Relaxed structures: KAlS2

In KAlS2, a fraction x of the S atoms was replaced by Se. Every composition used one cell of 8 atoms with 4 of these sites, and the atoms and the lattice relaxed.

KAlS2 (C2/c), relaxed in HSE06 (VASP):
{"group": "C2/c", "cell": {"a": 8.018, "b": 10.87, "c": 5.822, "beta": 119.7}, "sites": [["Al", "4e", 0, 0.4936, 0.25], ["K", "4e", 0, 0.1389, 0.75], ["S", "8f", 0.1814, 0.3928, 0.6327]]}

KAlS2 (C2/c), relaxed in PBEsol (VASP):
{"group": "C2/c", "cell": {"a": 7.772, "b": 10.651, "c": 5.792, "beta": 119.13}, "sites": [["Al", "4e", 0, 0.4929, 0.25], ["K", "4e", 0, 0.1367, 0.75], ["S", "8f", 0.1878, 0.3898, 0.6324]]}

KAlS2 (C2/c), relaxed in PBEsol+D3(BJ) (SIESTA):
{"group": "C2/c", "cell": {"a": 7.352, "b": 10.368, "c": 5.765, "beta": 118.65}, "sites": [["Al", "4e", 0, 0.4915, 0.25], ["K", "4e", 0, 0.1354, 0.75], ["S", "8f", 0.1981, 0.3848, 0.6325]]}

K2Al2SeS3 (P1), relaxed in HSE06 (VASP):
8
Lattice="4.042 -5.4866 0.0331 4.0579 5.4986 -0.0093 -2.9273 -0.0245 5.1079" pbc="T T T"
Se 5.233 -1.25 0.695
Al 3.327 0.087 1.276
K 3.227 -3.97 1.354
S 1.529 -1.146 1.855
S 3.649 1.201 3.21
Al 1.87 -0.059 3.792
K 1.781 3.954 3.915
S 0.073 1.133 4.43

K2Al2SeS3 (P1), relaxed in PBEsol (VASP):
8
Lattice="3.9079 -5.3674 0.0109 3.9388 5.3904 -0.0105 -2.851 -0.0183 5.1169" pbc="T T T"
Se 5.115 -1.264 0.678
K 3.118 -3.901 1.337
Al 3.218 0.098 1.267
S 1.417 -1.143 1.852
S 3.578 1.215 3.201
Al 1.798 -0.056 3.79
K 1.732 3.913 3.912
S 0.007 1.156 4.431

K2Al2SeS3 (P1), relaxed in r2SCAN (VASP):
8
Lattice="3.9327 -5.4691 0.0229 3.9464 5.4799 -0.0016 -2.8491 -0.0155 5.1177" pbc="T T T"
Se 5.129 -1.261 0.685
K 3.146 -3.961 1.345
Al 3.235 0.091 1.278
S 1.447 -1.151 1.873
S 3.585 1.214 3.202
Al 1.817 -0.058 3.8
K 1.733 3.962 3.926
S 0.029 1.145 4.447

KAlSeS (C2), relaxed in HSE06 (VASP):
{"group": "C2", "cell": {"a": 8.173, "b": 11.085, "c": 5.954, "beta": 119.42}, "sites": [["Al", "2a", 0, 0.4982, 0], ["Al", "2b", 0, 0.5098, 0.5], ["K", "2a", 0, 0.8601, 0], ["K", "2b", 0, 0.1366, 0.5], ["S", "4c", 0.1731, 0.6082, 0.8759], ["Se", "4c", 0.1931, 0.3894, 0.3875]]}

KAlSeS (C2), relaxed in PBEsol (VASP):
{"group": "C2", "cell": {"a": 7.89, "b": 10.868, "c": 5.917, "beta": 118.76}, "sites": [["Al", "2a", 0, 0.4972, 0], ["Al", "2b", 0, 0.5099, 0.5], ["K", "2a", 0, 0.8643, 0], ["K", "2b", 0, 0.1357, 0.5], ["S", "4c", 0.1801, 0.611, 0.8755], ["Se", "4c", 0.2002, 0.3854, 0.3862]]}

KAlSeS (C2), relaxed in r2SCAN (VASP):
{"group": "C2", "cell": {"a": 7.956, "b": 11.049, "c": 5.922, "beta": 118.77}, "sites": [["Al", "2a", 0, 0.4975, 0], ["Al", "2b", 0, 0.5098, 0.5], ["K", "2a", 0, 0.8624, 0], ["K", "2b", 0, 0.1366, 0.5], ["S", "4c", 0.1772, 0.609, 0.8742], ["Se", "4c", 0.1972, 0.3878, 0.3851]]}

KAlSeS (C2), relaxed in PBEsol+D3(BJ) (SIESTA):
{"group": "C2", "cell": {"a": 7.574, "b": 10.511, "c": 5.911, "beta": 119.14}, "sites": [["Al", "2a", 0, 0.4956, 0], ["Al", "2b", 0, 0.5119, 0.5], ["K", "2a", 0, 0.8679, 0], ["K", "2b", 0, 0.1341, 0.5], ["S", "4c", 0.19, 0.6156, 0.8807], ["Se", "4c", 0.2088, 0.3796, 0.3897]]}

K2Al2Se3S (P1), relaxed in HSE06 (VASP):
8
Lattice="4.1221 -5.5685 -0.0268 4.1537 5.5911 0.0355 -3.001 0.0214 5.2314" pbc="T T T"
S 5.156 -1.17 0.701
K 3.503 -4.01 1.245
Al 3.372 0.054 1.322
Se 1.472 -1.261 1.945
Se 3.787 1.222 3.363
K 1.97 4.096 3.857
Al 1.866 -0.061 3.982
Se -0.026 1.306 4.545

K2Al2Se3S (P1), relaxed in PBEsol (VASP):
8
Lattice="3.9898 -5.4739 -0.0213 3.9825 5.4684 0.0059 -2.9065 0.0147 5.2406" pbc="T T T"
S 5.029 -1.192 0.681
K 3.342 -3.989 1.264
Al 3.248 0.047 1.311
Se 1.354 -1.29 1.941
Se 3.71 1.222 3.345
K 1.879 4.011 3.836
Al 1.794 -0.08 3.973
Se -0.092 1.308 4.549

K2Al2Se3S (P1), relaxed in r2SCAN (VASP):
8
Lattice="4.0202 -5.5601 -0.0193 4.0242 5.5628 0.0205 -2.9218 0.018 5.2393" pbc="T T T"
S 5.037 -1.2 0.681
K 3.347 -4.028 1.28
Al 3.277 0.051 1.319
Se 1.373 -1.262 1.945
Se 3.743 1.201 3.357
K 1.943 4.069 3.832
Al 1.817 -0.074 3.982
Se -0.047 1.326 4.566

KAlSe2 (C2/c), relaxed in HSE06 (VASP):
{"group": "C2/c", "cell": {"a": 8.343, "b": 11.204, "c": 6.115, "beta": 119.9}, "sites": [["Al", "4e", 0, 0.4945, 0.25], ["K", "4e", 0, 0.1349, 0.75], ["Se", "8f", 0.1862, 0.3881, 0.6347]]}

KAlSe2 (C2/c), relaxed in PBEsol+D3(BJ) (SIESTA):
{"group": "C2/c", "cell": {"a": 7.749, "b": 10.645, "c": 6.075, "beta": 120.01}, "sites": [["Al", "4e", 0, 0.492, 0.25], ["K", "4e", 0, 0.1309, 0.75], ["Se", "8f", 0.2026, 0.3792, 0.64]]}
